Relaxed structures: R-3m Sb(0001) on I-42m Cu2ZnSiTe4(110)

10 cells of Sb(0001) on 3 of Cu2ZnSiTe4(110), with [10-10] along [1-11]; the film is strained by −3.1% and −4.9% in the plane and +5.6% along its normal. The learned potential PET-MAD placed the film on the substrate, for up to three pairs of terminations. DFT then relaxed up to 6 Å on each side of the interface, with the rest of the substrate held and the rest of the film rigid, and the same atoms of each slab alone.

The strained slab of R-3m Sb(0001) alone (Sb80), relaxed in r2SCAN+rVV10:
80
Lattice="7.2658 0 0 0.0958 20.5844 0 0 0 26.88" pbc="T T F"
Sb 6.44 1.095 6.642
Sb 2.817 3.154 6.642
Sb 6.459 5.211 6.642
Sb 2.836 7.27 6.642
Sb 6.478 9.329 6.642
Sb 2.854 11.387 6.642
Sb 6.497 13.446 6.642
Sb 2.874 15.504 6.643
Sb 6.517 17.563 6.642
Sb 2.894 19.621 6.642
Sb 4.022 1.092 8.217
Sb 0.399 3.15 8.218
Sb 4.041 5.209 8.218
Sb 0.417 7.267 8.217
Sb 4.059 9.326 8.217
Sb 0.436 11.384 8.217
Sb 4.079 13.442 8.218
Sb 0.455 15.501 8.218
Sb 4.099 17.559 8.218
Sb 0.475 19.618 8.217
Sb 1.647 1.083 10.673
Sb 5.29 3.141 10.673
Sb 1.667 5.2 10.673
Sb 5.309 7.258 10.673
Sb 1.686 9.316 10.673
Sb 5.328 11.375 10.673
Sb 1.705 13.434 10.673
Sb 5.347 15.492 10.673
Sb 1.724 17.55 10.673
Sb 5.366 19.608 10.673
Sb 6.494 1.078 12.248
Sb 2.871 3.137 12.248
Sb 6.514 5.195 12.248
Sb 2.89 7.254 12.248
Sb 6.533 9.312 12.248
Sb 2.909 11.371 12.248
Sb 6.552 13.429 12.248
Sb 2.929 15.487 12.248
Sb 6.571 17.546 12.248
Sb 2.948 19.604 12.248
Sb 4.06 1.082 14.637
Sb 0.436 3.14 14.637
Sb 4.079 5.199 14.637
Sb 0.456 7.257 14.637
Sb 4.098 9.316 14.637
Sb 0.475 11.374 14.637
Sb 4.117 13.433 14.637
Sb 0.494 15.491 14.637
Sb 4.136 17.549 14.637
Sb 0.513 19.608 14.637
Sb 1.654 1.076 16.219
Sb 5.297 3.135 16.219
Sb 1.674 5.193 16.219
Sb 5.316 7.252 16.219
Sb 1.693 9.31 16.219
Sb 5.335 11.368 16.219
Sb 1.712 13.427 16.219
Sb 5.354 15.485 16.219
Sb 1.731 17.544 16.219
Sb 5.374 19.602 16.219
Sb 6.53 1.07 18.68
Sb 2.906 3.129 18.68
Sb 6.549 5.187 18.68
Sb 2.925 7.246 18.68
Sb 6.568 9.304 18.68
Sb 2.945 11.363 18.68
Sb 6.587 13.421 18.68
Sb 2.964 15.479 18.68
Sb 6.606 17.538 18.68
Sb 2.983 19.596 18.68
Sb 4.124 1.067 20.266
Sb 0.501 3.126 20.266
Sb 4.143 5.184 20.266
Sb 0.52 7.242 20.266
Sb 4.162 9.301 20.266
Sb 0.539 11.359 20.266
Sb 4.182 13.418 20.266
Sb 0.558 15.476 20.266
Sb 4.201 17.535 20.266
Sb 0.577 19.593 20.266
